Relaxed point defects in La2Se3 (Pnma)

Each is one defect in a periodic cell, named by the atoms that it adds and removes. Nearby atoms may have rearranged, and its site needn't be the most stable one. Unless it was free, the lattice is the bulk crystal's, which may come from another functional.

One Se vacancy (La32Se47, charge +2), relaxed in r2SCAN:
79
Lattice="7.9643 -8.6188 0 7.9643 8.6188 0 0 0 16.5602" pbc="T T T"
La 5.841 -5.388 0.722
La 5.832 -1.078 0.726
La 13.805 -1.08 0.722
La 5.832 3.229 0.728
Se 8.966 -5.384 1.102
Se 0.999 -1.083 1.101
Se 8.943 -1.055 1.118
Se 8.942 3.205 1.118
Se 4.052 -3.238 1.818
Se 12.016 -3.23 1.818
Se 4.035 1.075 1.812
Se 12.017 1.076 1.812
La 9.09 -3.212 3.361
La 1.154 1.075 3.358
La 9.101 1.074 3.387
La 9.09 5.362 3.36
Se 6.791 -5.382 3.643
Se 14.755 -1.082 3.643
Se 6.753 -1.054 3.657
Se 6.753 3.207 3.658
Se 10.754 -5.353 4.645
Se 2.789 -1.115 4.644
Se 10.786 -1.085 4.643
Se 10.785 3.237 4.644
La 5.11 -3.227 4.881
La 5.068 1.077 4.934
La 13.079 1.078 4.861
La 5.109 5.383 4.88
Se 8.116 1.078 6.448
Se 8.124 -7.544 6.511
Se 8.022 -3.133 6.461
Se 8.021 5.283 6.462
Se 5.051 -5.384 7.16
Se 13.014 -1.084 7.159
Se 4.864 -0.95 7.33
Se 4.862 3.097 7.334
La 9.718 -5.251 7.49
La 1.754 -1.216 7.489
La 9.933 -1.062 7.562
La 9.935 3.214 7.565
La 6.445 1.074 8.934
La 6.086 -3.218 9.001
La 14.108 1.074 8.992
La 6.085 5.368 9
Se 2.997 -3.239 9.409
Se 10.96 -3.226 9.409
Se 10.979 1.074 9.399
Se 8.013 -5.426 10.052
Se 7.957 -1.148 10.115
Se 7.957 3.297 10.114
Se 8.012 7.575 10.051
Se 4.942 1.075 11.568
La 10.832 -1.048 11.685
La 10.834 3.195 11.681
La 10.792 -5.248 11.799
La 2.829 -1.222 11.799
Se 5.191 -3.274 11.91
Se 13.169 1.074 11.906
Se 5.191 5.424 11.909
Se 1.21 1.074 12.867
Se 9.108 1.075 12.911
Se 9.113 -3.168 12.957
Se 9.114 5.316 12.956
La 6.783 -1.061 13.145
La 6.781 3.213 13.144
La 6.834 -5.403 13.215
La 14.802 -1.066 13.214
Se 3.885 -1.098 14.705
Se 11.871 -1.064 14.746
Se 3.884 3.248 14.706
Se 11.868 3.215 14.746
Se 6.978 -7.544 15.438
Se 6.937 -3.217 15.441
Se 6.886 1.076 15.39
Se 6.936 5.366 15.441
La 2.108 1.075 15.832
La 10.059 1.074 15.828
La 10.063 -3.207 15.863
La 10.062 5.36 15.863

One La vacancy (La31Se48, charge -3), relaxed in r2SCAN:
79
Lattice="7.9643 -8.6188 0 7.9643 8.6188 0 0 0 16.5602" pbc="T T T"
La 5.864 -1.069 0.711
La 5.864 3.227 0.712
La 5.916 -5.371 0.756
La 13.88 -1.09 0.756
Se 8.965 -5.273 1.055
Se 8.981 -1.057 1.114
Se 8.982 3.215 1.11
Se 8.962 7.433 1.053
Se 4.069 -3.226 1.743
Se 12.032 -3.235 1.743
Se 4.147 1.079 1.743
Se 12.072 1.079 1.798
La 9.077 -3.316 3.382
La 9.082 1.077 3.42
La 9.081 5.472 3.377
Se 6.727 -5.266 3.641
Se 14.69 -1.196 3.642
Se 6.758 -1.043 3.643
Se 6.76 3.201 3.643
Se 10.748 -1.071 4.635
Se 10.746 3.229 4.635
Se 10.744 -5.322 4.655
Se 2.78 -1.139 4.656
La 4.923 1.081 4.785
La 13.231 1.081 4.818
La 5.051 -3.196 4.877
La 5.051 5.35 4.878
Se 8.033 -3.209 6.521
Se 8.06 1.079 6.488
Se 8.033 5.367 6.519
Se 7.984 -7.54 6.635
Se 4.979 -5.38 7.167
Se 12.944 -1.081 7.167
Se 4.99 -1.044 7.179
Se 4.989 3.2 7.181
La 9.82 -5.402 7.526
La 1.855 -1.059 7.528
La 9.851 -1.068 7.546
La 9.85 3.226 7.546
La 6.091 -3.223 8.976
La 6.094 1.079 8.974
La 14.075 1.08 8.996
La 6.091 5.38 8.976
Se 10.936 -3.241 9.399
Se 2.97 1.08 9.423
Se 10.948 1.079 9.411
Se 10.937 5.4 9.397
Se 7.88 -5.366 10.133
Se 7.895 -1.074 10.099
Se 7.895 3.232 10.1
Se 7.877 7.525 10.133
La 10.81 -5.399 11.684
La 2.843 -1.064 11.684
La 10.829 -1.076 11.666
La 10.831 3.234 11.665
Se 5.169 -3.222 11.903
Se 5.177 1.078 11.904
Se 13.144 1.078 11.925
Se 5.169 5.384 11.904
Se 9.162 -3.22 12.908
Se 9.172 1.081 12.919
Se 9.162 5.376 12.908
Se 1.195 1.079 12.981
La 6.84 -5.38 13.182
La 6.833 -1.07 13.164
La 14.806 -1.078 13.183
La 6.83 3.231 13.163
Se 11.892 -1.063 14.721
Se 3.89 -1.042 14.734
Se 3.888 3.201 14.737
Se 11.89 3.223 14.722
Se 6.943 -3.196 15.387
Se 6.986 1.079 15.404
Se 6.943 5.353 15.389
Se 14.916 1.08 15.451
La 10.078 -3.226 15.834
La 10.078 5.389 15.835
La 10.103 1.077 15.852
La 2.064 1.079 16.013

One La vacancy (La31Se48, charge -2, atomic moments summing to 0.7 μB), relaxed in r2SCAN:
79
Lattice="7.9643 -8.6188 0 7.9643 8.6188 0 0 0 16.5602" pbc="T T T"
La 5.864 -1.056 0.715
La 5.865 3.22 0.712
La 5.889 -5.371 0.767
La 13.861 -1.088 0.759
Se 8.973 -5.273 1.039
Se 8.977 -1.067 1.105
Se 8.977 3.223 1.11
Se 8.972 7.441 1.05
Se 4.132 1.082 1.747
Se 4.053 -3.214 1.754
Se 12.016 -3.243 1.752
Se 12.058 1.075 1.808
La 9.071 -3.288 3.398
La 9.074 1.077 3.426
La 9.075 5.448 3.398
Se 6.731 -5.257 3.63
Se 14.689 -1.209 3.627
Se 6.756 -1.042 3.639
Se 6.757 3.2 3.639
Se 10.738 -5.33 4.638
Se 2.78 -1.136 4.645
Se 10.755 -1.068 4.633
Se 10.753 3.221 4.635
La 4.928 1.08 4.788
La 13.241 1.081 4.826
La 5.048 -3.189 4.88
La 5.048 5.342 4.881
Se 8.026 -3.206 6.508
Se 8.059 1.079 6.49
Se 8.027 5.362 6.512
Se 7.987 -7.543 6.626
Se 4.981 -5.377 7.164
Se 12.945 -1.082 7.158
Se 4.983 -1.04 7.166
Se 4.977 3.2 7.168
La 9.808 -5.393 7.526
La 1.844 -1.065 7.53
La 9.846 -1.073 7.547
La 9.849 3.23 7.547
La 6.092 -3.22 8.977
La 6.09 1.078 8.975
La 14.073 1.077 8.992
La 6.09 5.382 8.978
Se 2.974 -3.219 9.401
Se 10.941 -3.243 9.397
Se 2.964 1.079 9.418
Se 10.947 1.078 9.409
Se 7.878 -5.367 10.128
Se 7.892 -1.07 10.099
Se 7.887 3.231 10.097
Se 7.879 7.526 10.135
La 10.808 -5.396 11.677
La 2.847 -1.068 11.677
La 10.831 -1.077 11.657
La 10.828 3.231 11.658
Se 5.172 -3.225 11.905
Se 5.174 1.08 11.904
Se 13.144 1.081 11.925
Se 5.17 5.382 11.909
Se 9.161 -3.216 12.918
Se 9.178 1.077 12.924
Se 9.162 5.376 12.917
Se 1.194 1.075 12.994
La 6.845 -5.382 13.172
La 6.837 -1.066 13.158
La 14.808 -1.079 13.172
La 6.84 3.229 13.159
Se 3.907 -1.06 14.734
Se 11.909 -1.051 14.729
Se 3.906 3.213 14.733
Se 11.907 3.218 14.729
Se 6.937 -3.212 15.409
Se 6.99 1.078 15.411
Se 6.946 5.367 15.408
Se 14.91 1.086 15.469
La 10.105 -3.212 15.829
La 10.092 5.375 15.835
La 10.104 1.081 15.861
La 2.104 1.077 16.003

One interstitial Se atom (La32Se49, charge -2), relaxed in r2SCAN:
81
Lattice="7.9643 -8.6188 0 7.9643 8.6188 0 0 0 16.5602" pbc="T T T"
La 5.825 -5.399 0.716
La 5.825 -1.064 0.716
La 13.773 -1.058 0.713
La 5.809 3.214 0.715
Se 8.895 -5.413 1.077
Se 1.071 -0.995 1.061
Se 8.894 -1.049 1.077
Se 9.033 3.152 1.059
Se 11.676 -3.232 1.749
Se 4.073 -3.231 1.812
Se 4.03 1.059 1.784
Se 11.993 1.097 1.785
Se 6.781 5.389 2.198
La 9.061 -3.234 3.363
La 9.103 1.027 3.352
La 1.139 1.128 3.353
La 9.266 5.386 3.405
Se 6.765 -5.339 3.65
Se 6.766 -1.124 3.651
Se 14.785 -0.629 3.723
Se 6.822 2.787 3.724
Se 10.781 -5.351 4.647
Se 10.78 -1.112 4.647
La 5.23 5.389 4.625
Se 2.808 -1.045 4.686
Se 10.771 3.2 4.688
La 5.138 -3.231 4.937
La 5.061 1.007 4.962
La 13.024 1.151 4.964
Se 8.07 5.387 6.424
Se 8.054 -3.229 6.524
Se 8.075 -7.489 6.581
Se 8.074 1.027 6.581
Se 5.022 3.231 7.15
Se 4.986 -5.353 7.226
Se 4.987 -1.107 7.224
Se 12.985 -1.076 7.15
La 9.883 -5.375 7.562
La 1.858 -1.065 7.586
La 9.883 -1.085 7.562
La 9.821 3.22 7.587
La 6.079 5.387 8.931
La 6.127 -3.23 9.029
La 6.123 1.085 8.997
La 14.086 1.07 8.997
Se 10.948 -3.23 9.404
Se 3.001 1.079 9.411
Se 10.965 1.078 9.41
Se 10.946 5.388 9.411
Se 7.905 -5.391 10.12
Se 7.907 -1.072 10.121
Se 7.896 3.257 10.089
Se 7.893 7.519 10.089
La 10.825 -5.389 11.676
La 2.869 -1.08 11.674
La 10.824 -1.076 11.676
La 10.834 3.234 11.675
Se 5.178 -3.231 11.919
Se 5.183 1.081 11.912
Se 13.148 1.077 11.911
Se 5.18 5.388 11.863
Se 9.135 -3.231 12.905
Se 1.19 1.066 12.904
Se 9.154 1.09 12.902
Se 9.177 5.387 12.909
La 6.836 -5.39 13.174
La 6.836 -1.07 13.174
La 14.802 -1.093 13.161
La 6.838 3.251 13.16
Se 3.897 -1.093 14.724
Se 11.848 -1.102 14.707
Se 3.884 3.259 14.708
Se 11.86 3.251 14.726
Se 6.928 5.387 15.33
Se 6.923 -3.231 15.431
Se 6.941 1.07 15.403
Se 14.907 1.087 15.405
La 10.017 -3.231 15.84
La 2.112 1.083 15.822
La 10.076 1.073 15.821
La 10.023 5.389 15.86

One interstitial La atom (La33Se48, charge +3), loosely relaxed in r2SCAN:
81
Lattice="7.9643 -8.6188 0 7.9643 8.6188 0 0 0 16.5602" pbc="T T T"
La 14.459 -1.076 0.429
La 5.942 -5.307 0.657
La 5.797 -1.075 0.73
La 5.942 3.154 0.657
Se 8.957 -5.432 1.15
Se 8.957 3.281 1.149
Se 1.292 -1.076 1.156
Se 8.896 -1.075 1.16
Se 4.097 -3.234 1.82
Se 4.095 1.082 1.819
Se 11.925 -3.779 1.941
La 11.61 -1.077 1.946
Se 11.924 1.627 1.943
La 1.101 1.083 3.429
La 9.066 5.38 3.428
La 8.93 -3.376 3.546
Se 14.519 -1.078 3.457
La 8.928 1.221 3.546
Se 6.739 -5.4 3.655
Se 6.742 -1.078 3.66
Se 6.738 3.248 3.654
Se 10.715 -5.443 4.729
Se 2.75 -1.077 4.656
Se 10.683 -1.076 4.671
Se 10.713 3.288 4.728
La 5.058 -3.205 4.918
La 5.061 1.052 4.917
La 13.088 1.168 5.042
La 5.123 5.298 5.042
Se 7.985 -7.573 6.464
Se 8.019 -3.241 6.491
Se 8.021 1.088 6.492
Se 7.983 5.418 6.462
Se 4.974 -5.368 7.209
Se 4.98 -1.077 7.164
Se 12.907 -1.078 7.17
Se 4.976 3.212 7.209
La 9.798 -5.414 7.609
La 1.864 -1.079 7.575
La 9.784 -1.077 7.623
La 9.799 3.262 7.609
La 6.092 -3.224 9.006
La 6.092 1.069 9.008
La 14.055 1.073 9.03
La 6.09 5.392 9.031
Se 2.982 -3.224 9.4
Se 10.941 -3.242 9.396
Se 2.982 1.069 9.4
Se 10.941 1.088 9.394
Se 7.883 -5.393 10.104
Se 7.917 -1.078 10.093
Se 7.885 3.239 10.102
Se 7.913 7.542 10.076
La 2.928 -1.079 11.641
La 10.823 -1.077 11.573
La 10.868 -5.389 11.655
La 10.868 3.233 11.654
Se 5.204 -3.231 11.91
Se 5.203 1.077 11.91
Se 13.136 1.018 11.962
Se 5.172 5.449 11.964
Se 9.209 -3.211 12.908
Se 1.275 1.083 12.897
Se 9.21 1.058 12.908
Se 9.237 5.379 12.896
La 6.99 7.544 13.009
La 6.887 -5.374 13.088
La 6.887 3.222 13.086
La 6.883 -1.075 13.154
Se 3.966 -1.076 14.729
Se 11.934 3.19 14.736
Se 3.97 3.276 14.737
Se 11.921 -1.075 15.295
Se 7.086 -7.489 15.356
Se 6.985 -3.202 15.413
Se 6.986 1.05 15.412
Se 7.085 5.336 15.356
La 10.012 -3.34 15.8
La 2.239 1.095 15.812
La 10.012 1.187 15.8
La 10.203 5.372 15.812

Se in place of one La atom (La31Se49, charge +1), loosely relaxed in r2SCAN:
80
Lattice="7.9643 -8.6188 0 7.9643 8.6188 0 0 0 16.5602" pbc="T T T"
La 5.802 -5.396 0.698
La 5.933 -1.094 0.737
La 13.768 -1.072 0.696
La 5.932 3.24 0.738
Se 8.899 -5.394 1.078
Se 8.989 -1.088 1.138
Se 8.987 3.24 1.139
Se 8.901 7.548 1.076
Se 3.896 1.071 1.392
Se 12.015 -3.285 1.798
Se 4.05 -3.183 1.798
Se 11.993 1.074 1.832
La 1.086 1.075 3.24
La 9.101 -3.276 3.387
La 9.109 1.074 3.412
La 9.097 5.426 3.389
Se 6.761 -5.379 3.624
Se 14.724 -1.087 3.621
Se 6.751 -1.012 3.648
Se 6.752 3.165 3.648
Se 10.793 -5.469 4.6
Se 2.831 -1 4.6
Se 10.761 -1.101 4.652
Se 10.76 3.251 4.651
La 5.112 -3.223 4.879
La 13.084 1.077 4.894
La 5.113 5.375 4.881
La 5.148 1.074 5.075
Se 8.025 -7.544 6.46
Se 8.04 -3.228 6.467
Se 8.04 1.076 6.504
Se 8.046 5.38 6.463
Se 4.996 -5.373 7.165
Se 4.991 -1.098 7.208
Se 12.961 -1.093 7.166
Se 4.99 3.247 7.205
La 9.813 -5.393 7.522
La 1.849 -1.074 7.525
La 9.855 -1.08 7.567
La 9.855 3.231 7.567
La 6.103 -3.248 9.019
La 6.125 1.076 9.028
La 14.054 1.078 8.985
La 6.103 5.398 9.019
Se 10.943 -3.239 9.39
Se 2.97 1.078 9.37
Se 10.944 1.076 9.405
Se 10.945 5.389 9.391
Se 7.892 -5.41 10.126
Se 7.911 -1.092 10.104
Se 7.911 3.242 10.106
Se 7.89 7.561 10.122
La 10.787 -5.403 11.584
La 2.82 -1.065 11.585
La 10.838 -1.107 11.681
La 10.841 3.256 11.681
Se 5.174 1.075 11.913
Se 13.137 1.074 11.909
Se 5.155 -3.17 11.965
Se 5.155 5.325 11.964
Se 9.201 1.077 12.914
Se 9.161 -3.286 12.952
Se 9.16 5.437 12.953
La 6.926 -1.055 13.106
Se 1.296 1.079 13.085
La 6.924 3.21 13.107
La 6.825 -5.416 13.226
La 14.788 -1.048 13.229
Se 11.789 -1.175 14.751
Se 3.901 -0.915 14.771
Se 3.9 3.062 14.775
Se 11.79 3.329 14.751
Se 6.859 -3.171 15.408
Se 6.992 1.074 15.428
Se 14.74 1.077 15.418
Se 6.858 5.319 15.411
Se 2.743 1.073 15.616
La 10.108 1.077 15.839
La 9.961 -3.285 15.906
La 9.96 5.436 15.907

Se in place of one La atom (La31Se49, charge +3), loosely relaxed in r2SCAN:
80
Lattice="7.9643 -8.6188 0 7.9643 8.6188 0 0 0 16.5602" pbc="T T T"
La 5.747 -5.336 0.736
La 5.927 -1.088 0.726
La 13.71 -1.126 0.735
La 5.927 3.241 0.729
Se 8.841 -5.627 0.824
Se 0.877 -0.833 0.813
Se 8.989 -1.103 1.136
Se 8.996 3.258 1.136
Se 3.9 1.074 1.444
Se 11.951 -3.329 1.795
Se 3.986 -3.138 1.798
Se 12.005 1.077 1.84
La 1.114 1.076 3.242
La 9.107 -3.22 3.432
La 9.114 1.069 3.427
La 9.107 5.368 3.436
Se 6.814 -5.345 3.579
Se 14.785 -1.125 3.578
Se 6.757 -1.011 3.642
Se 6.762 3.16 3.639
Se 10.786 -5.445 4.578
Se 10.797 -1.096 4.649
Se 2.823 -1.022 4.58
Se 10.795 3.239 4.656
La 5.129 -3.209 4.894
La 13.129 1.073 4.89
La 5.143 5.359 4.896
La 5.15 1.076 5.067
Se 8.03 -7.547 6.439
Se 8.055 -3.223 6.459
Se 8.052 1.072 6.504
Se 8.063 5.37 6.461
Se 5.034 -5.371 7.162
Se 4.989 -1.09 7.199
Se 12.993 -1.091 7.161
Se 4.987 3.241 7.193
La 9.827 -5.398 7.529
La 1.865 -1.07 7.53
La 9.868 -1.078 7.562
La 9.858 3.228 7.564
La 6.106 -3.232 9.024
La 6.121 1.078 9.036
La 14.09 1.077 8.989
La 6.104 5.383 9.025
Se 10.944 -3.246 9.4
Se 2.951 1.073 9.402
Se 10.969 1.074 9.421
Se 10.938 5.392 9.401
Se 7.92 -1.082 10.105
Se 7.922 3.234 10.109
Se 7.906 -5.393 10.15
Se 7.902 7.547 10.155
La 10.783 -5.411 11.627
La 2.812 -1.058 11.63
La 10.829 -1.094 11.652
La 10.835 3.235 11.661
Se 5.16 1.075 11.925
Se 13.149 1.071 11.906
Se 5.135 -3.148 11.967
Se 5.138 5.308 11.971
Se 9.193 1.075 12.93
Se 9.189 -3.244 12.971
Se 9.189 5.388 12.976
La 6.919 -1.038 13.125
La 6.914 3.196 13.125
La 6.828 -5.336 13.157
La 14.799 -1.127 13.168
Se 1.211 1.076 13.238
Se 11.868 3.248 14.75
Se 11.859 -1.101 14.751
Se 3.895 -0.915 14.796
Se 3.891 3.067 14.797
Se 14.51 1.081 15.341
Se 6.871 -3.185 15.421
Se 6.991 1.079 15.446
Se 6.872 5.337 15.427
Se 2.689 1.077 15.724
La 9.983 -3.302 15.908
La 10.076 1.074 15.863
La 9.979 5.46 15.907

Se in place of one La atom (La31Se49, charge -1), loosely relaxed in r2SCAN:
80
Lattice="7.9643 -8.6188 0 7.9643 8.6188 0 0 0 16.5602" pbc="T T T"
La 5.869 -5.322 0.747
La 13.769 -1.096 0.737
La 5.778 3.188 0.688
La 5.819 -1.031 0.768
Se 8.921 -5.325 1.147
Se 8.972 -1.08 1.11
Se 0.949 -1.002 1.126
Se 8.953 3.23 1.102
Se 12.016 -3.252 1.822
Se 4.033 -3.207 1.821
Se 12.044 1.104 1.814
Se 4.124 1.076 1.965
La 1.207 1.137 3.284
La 9.081 -3.24 3.368
La 9.11 1.067 3.378
La 9.103 5.373 3.388
Se 14.773 -1.081 3.63
Se 6.801 3.251 3.63
Se 6.762 -5.381 3.672
Se 6.8 -1.103 3.657
Se 10.762 -5.352 4.685
Se 2.785 -1.084 4.654
Se 10.779 -1.075 4.652
Se 10.767 3.226 4.653
La 5.108 -3.227 4.903
La 5.121 1.079 4.87
La 13.108 1.073 4.894
La 5.128 5.383 4.883
Se 8.057 -7.529 6.481
Se 8.055 -3.233 6.516
Se 8.058 1.064 6.472
Se 8.066 5.379 6.475
Se 4.996 -5.393 7.177
Se 4.995 -1.086 7.177
Se 12.979 -1.08 7.166
Se 5.005 3.23 7.17
La 9.853 -5.39 7.593
La 1.877 -1.066 7.561
La 9.861 -1.082 7.575
La 9.843 3.217 7.571
La 6.123 -3.241 9
La 6.113 1.076 8.994
La 14.088 1.077 9.002
La 6.129 5.383 8.986
Se 3.001 -3.246 9.395
Se 10.968 -3.23 9.42
Se 2.997 1.085 9.425
Se 10.968 1.069 9.41
Se 7.909 -5.4 10.14
Se 7.915 -1.08 10.09
Se 7.909 3.22 10.083
Se 7.926 7.537 10.066
La 2.875 -1.11 11.634
La 10.93 -5.338 11.75
La 10.874 -1.071 11.695
La 10.844 3.216 11.678
Se 5.19 -3.199 11.92
Se 5.201 1.046 11.908
Se 13.169 1.07 11.926
Se 5.237 5.457 11.887
Se 9.169 -3.229 12.926
Se 1.174 1.099 12.868
Se 9.177 1.084 12.932
Se 9.154 5.344 12.894
La 6.912 -1.055 13.149
La 6.827 -5.361 13.187
La 14.892 -1.076 13.249
La 6.797 3.25 13.211
Se 3.799 -1.032 14.724
Se 3.99 3.268 14.651
Se 11.863 -1.095 14.773
Se 11.871 3.251 14.764
Se 1.462 0.127 15.246
Se 6.899 -3.164 15.418
Se 6.95 1.049 15.434
Se 14.866 1.093 15.427
Se 6.959 5.392 15.466
La 10.092 -3.357 15.834
La 10 5.467 15.819
La 10.084 1.071 15.856

Se in place of one La atom (La31Se49, charge -3), relaxed in r2SCAN:
80
Lattice="7.9643 -8.6188 0 7.9643 8.6188 0 0 0 16.5602" pbc="T T T"
La 5.909 -5.379 0.742
La 5.847 -1.076 0.668
La 13.87 -1.083 0.743
La 5.845 3.227 0.665
Se 8.968 -5.268 1.038
Se 8.973 -1.04 1.047
Se 8.974 3.197 1.044
Se 8.967 7.418 1.037
Se 4.065 -3.246 1.702
Se 12.031 -3.223 1.709
Se 4.193 1.075 1.719
Se 12.05 1.081 1.774
La 9.024 -3.221 3.272
La 9.023 5.369 3.269
La 9.144 1.077 3.364
Se 6.766 -5.315 3.627
Se 6.806 -1.094 3.598
Se 14.729 -1.149 3.626
Se 6.805 3.257 3.596
Se 10.774 -5.042 4.646
Se 2.811 -1.437 4.647
Se 10.754 -1.074 4.607
Se 10.758 3.229 4.605
Se 2.349 1.054 4.816
La 5.167 1.085 4.795
La 5.141 -3.264 4.912
La 13.213 1.078 4.86
La 5.132 5.426 4.909
Se 7.997 -3.239 6.519
Se 8.078 1.081 6.451
Se 7.99 5.401 6.527
Se 7.721 -7.53 6.79
Se 12.871 -1.09 7.193
Se 4.998 -1.039 7.166
Se 4.998 3.207 7.169
Se 12.872 3.252 7.194
La 9.784 -5.478 7.472
La 9.814 -1.101 7.527
La 1.816 -0.971 7.463
La 9.813 3.267 7.525
La 6.06 -3.218 8.977
La 6.069 1.084 8.968
La 6.06 5.385 8.98
La 13.946 1.079 9.081
Se 10.893 -3.286 9.366
Se 2.927 -3.165 9.362
Se 2.936 1.08 9.408
Se 10.866 1.084 9.402
Se 7.829 -5.381 10.142
Se 7.867 -1.075 10.086
Se 7.869 3.24 10.085
Se 7.83 7.541 10.146
La 10.788 -1.086 11.636
La 10.787 3.244 11.639
La 10.771 -5.399 11.656
La 2.804 -1.062 11.653
Se 5.129 -3.226 11.889
Se 5.146 1.079 11.882
Se 5.13 5.382 11.893
Se 13.066 1.078 11.974
Se 9.135 -3.219 12.887
Se 9.146 1.077 12.885
Se 9.131 5.378 12.884
Se 1.176 1.081 12.983
La 6.802 -1.073 13.14
La 6.805 3.229 13.142
La 6.813 -5.382 13.166
La 14.778 -1.076 13.165
Se 11.878 -1.075 14.698
Se 3.877 -1.034 14.71
Se 3.875 3.193 14.711
Se 11.878 3.227 14.699
Se 6.932 -3.206 15.366
Se 6.971 1.074 15.366
Se 14.909 1.077 15.45
Se 6.93 5.36 15.365
La 10.076 -3.233 15.798
La 10.099 1.075 15.794
La 10.078 5.389 15.791
La 2.059 1.077 16.008

Se in place of one La atom (La31Se49, charge +2, atomic moments summing to 0.6 μB), loosely relaxed in r2SCAN:
80
Lattice="7.9643 -8.6188 0 7.9643 8.6188 0 0 0 16.5602" pbc="T T T"
La 5.776 -5.33 0.743
La 5.953 -1.091 0.729
La 13.74 -1.133 0.741
La 5.951 3.241 0.729
Se 8.871 -5.49 0.98
Se 0.909 -0.97 0.973
Se 9.002 -1.1 1.134
Se 9.002 3.25 1.134
Se 3.917 1.072 1.424
Se 11.987 -3.325 1.801
Se 4.023 -3.141 1.801
Se 12.019 1.077 1.822
La 1.086 1.075 3.262
La 9.104 -3.27 3.388
La 9.111 1.073 3.418
La 9.104 5.416 3.392
Se 6.779 -5.363 3.619
Se 14.745 -1.106 3.615
Se 6.757 -1.012 3.642
Se 6.759 3.164 3.641
Se 10.792 -5.461 4.587
Se 10.769 -1.105 4.643
Se 2.829 -1.007 4.589
Se 10.769 3.252 4.644
La 5.119 -3.215 4.892
La 13.092 1.076 4.894
La 5.12 5.365 4.893
La 5.155 1.075 5.078
Se 8.022 -7.544 6.45
Se 8.043 -3.226 6.458
Se 8.041 1.075 6.503
Se 8.045 5.376 6.458
Se 5.002 -5.374 7.161
Se 4.986 -1.09 7.208
Se 12.967 -1.093 7.162
Se 4.985 3.241 7.204
La 9.814 -5.392 7.519
La 1.85 -1.075 7.521
La 9.854 -1.081 7.562
La 9.854 3.232 7.562
La 6.096 -3.241 9.016
La 6.119 1.077 9.041
La 14.058 1.077 8.984
La 6.096 5.388 9.02
Se 10.937 -3.246 9.397
Se 2.947 1.077 9.389
Se 10.954 1.075 9.407
Se 10.936 5.395 9.398
Se 7.891 -5.401 10.13
Se 7.911 -1.09 10.107
Se 7.912 3.241 10.11
Se 7.889 7.551 10.128
La 10.769 -5.414 11.607
La 2.802 -1.054 11.609
La 10.836 -1.096 11.656
La 10.841 3.245 11.659
Se 5.155 1.075 11.926
Se 13.147 1.075 11.915
Se 5.138 -3.146 11.965
Se 5.139 5.304 11.968
Se 9.204 1.076 12.921
Se 9.181 -3.256 12.959
Se 9.179 5.406 12.96
La 6.927 -1.043 13.107
La 6.923 3.197 13.108
La 6.832 -5.355 13.156
La 14.8 -1.106 13.156
Se 1.223 1.081 13.17
Se 11.85 -1.129 14.758
Se 3.911 -0.913 14.79
Se 3.909 3.06 14.792
Se 11.847 3.28 14.76
Se 6.876 -3.178 15.41
Se 6.997 1.074 15.435
Se 14.591 1.078 15.368
Se 6.873 5.33 15.411
Se 2.773 1.071 15.71
La 9.982 -3.296 15.903
La 10.096 1.074 15.85
La 9.978 5.447 15.903

Se in place of one La atom (La31Se49, charge -2, atomic moments summing to 0.7 μB), relaxed in r2SCAN:
80
Lattice="7.9643 -8.6188 0 7.9643 8.6188 0 0 0 16.5602" pbc="T T T"
La 5.904 -5.373 0.739
La 5.832 -1.071 0.682
La 13.866 -1.087 0.739
La 5.83 3.225 0.679
Se 8.963 -5.262 1.04
Se 8.961 7.416 1.043
Se 8.964 -1.038 1.058
Se 8.964 3.193 1.054
Se 4.054 -3.241 1.727
Se 12.019 -3.222 1.725
Se 4.155 1.076 1.768
Se 12.04 1.079 1.773
La 9.011 -3.211 3.264
La 8.997 5.355 3.256
La 9.117 1.076 3.364
Se 6.758 -5.309 3.626
Se 14.719 -1.152 3.627
Se 6.777 -1.074 3.614
Se 6.776 3.232 3.613
Se 10.741 -5.081 4.629
Se 2.766 -1.402 4.628
Se 10.745 -1.074 4.608
Se 10.743 3.233 4.607
Se 2.168 1.047 4.828
La 5.117 1.083 4.827
La 13.163 1.08 4.789
La 5.127 -3.267 4.889
La 5.118 5.425 4.888
Se 8.012 -3.232 6.519
Se 8.04 1.082 6.457
Se 8.009 5.392 6.52
Se 7.846 -7.533 6.64
Se 12.919 -1.058 7.167
Se 4.984 -1.05 7.158
Se 4.988 3.21 7.162
Se 12.921 3.219 7.167
La 9.837 -5.412 7.539
La 9.822 -1.076 7.524
La 1.866 -1.043 7.543
La 9.822 3.242 7.523
La 6.081 -3.227 8.972
La 6.079 1.077 8.981
La 6.082 5.39 8.973
La 13.977 1.08 9.056
Se 10.913 -3.25 9.375
Se 2.947 1.082 9.414
Se 10.895 1.083 9.402
Se 10.913 5.413 9.374
Se 7.859 -5.39 10.109
Se 7.88 -1.079 10.076
Se 7.878 3.237 10.076
Se 7.86 7.554 10.109
La 10.791 -5.399 11.683
La 2.828 -1.063 11.683
La 10.798 -1.081 11.653
La 10.801 3.243 11.652
Se 5.149 -3.226 11.887
Se 5.154 1.079 11.889
Se 13.1 1.08 11.935
Se 5.146 5.388 11.887
Se 9.135 -3.223 12.881
Se 9.144 1.083 12.887
Se 9.134 5.382 12.882
Se 1.178 1.079 12.98
La 6.811 -1.071 13.147
La 6.806 3.234 13.147
La 6.822 -5.38 13.173
La 14.785 -1.078 13.175
Se 11.883 -1.067 14.699
Se 3.88 -1.033 14.722
Se 3.876 3.19 14.726
Se 11.881 3.225 14.7
Se 6.927 -3.198 15.369
Se 6.958 1.077 15.377
Se 14.901 1.078 15.447
Se 6.927 5.356 15.371
La 10.073 -3.229 15.795
La 10.091 1.076 15.793
La 10.075 5.391 15.793
La 2.045 1.076 16.01
